Relaxed crystal structures

Ta2Be3Zn (P63/mmc), relaxed in r2SCAN+rVV10:
{"group": "P6_3/mmc", "cell": {"a": 4.725, "c": 7.527}, "sites": [["Ta", "4f", "1/3", "2/3", 0.0682], ["Be", "6h", 0.8215, 0.643, 0.25], ["Zn", "2a", 0, 0, 0]]}

Ta2Be3Zn (R-3m), relaxed in r2SCAN+rVV10:
{"group": "R-3m", "cell": {"a": 4.698, "c": 11.455}, "sites": [["Ta", "6c", 0, 0, 0.3762], ["Be", "9d", 0.5, 0, 0.5], ["Zn", "3a", 0, 0, 0]]}

TaNbB (Cmcm), relaxed in r2SCAN+rVV10:
{"group": "Cmcm", "cell": {"a": 3.294, "b": 15.539, "c": 3.186}, "sites": [["Ta", "4c", 0, 0.1973, 0.25], ["Nb", "4c", 0, 0.4171, 0.25], ["B", "4c", 0, 0.0326, 0.25]]}

Ta3NbB (Cmcm), relaxed in r2SCAN+rVV10:
{"group": "Cmcm", "cell": {"a": 3.297, "b": 28.837, "c": 3.215}, "sites": [["Ta", "4c", 0, 0.1058, 0.25], ["Ta", "4c", 0, 0.3371, 0.25], ["Ta", "4c", 0, 0.2208, 0.25], ["Nb", "4c", 0, 0.4557, 0.25], ["B", "4c", 0, 0.0179, 0.25]]}

HfTa5Mo6 (Immm), relaxed in r2SCAN+rVV10:
{"group": "Immm", "cell": {"a": 4.554, "b": 6.444, "c": 13.665}, "sites": [["Hf", "2a", 0, 0, 0], ["Ta", "2d", 0.5, 0, 0.5], ["Ta", "4i", 0, 0, 0.3331], ["Ta", "4j", 0.5, 0, 0.1667], ["Mo", "4h", 0, 0.2452, 0.5], ["Mo", "8l", 0, 0.2523, 0.1685]]}

Ta6Ni7 (R-3m), relaxed in r2SCAN+rVV10:
{"group": "R-3m", "cell": {"a": 4.811, "c": 26.281}, "sites": [["Ta", "6c", 0, 0, 0.1683], ["Ta", "6c", 0, 0, 0.3439], ["Ta", "6c", 0, 0, 0.4501], ["Ni", "3a", 0, 0, 0], ["Ni", "18h", 0.1662, 0.8338, 0.9241]]}
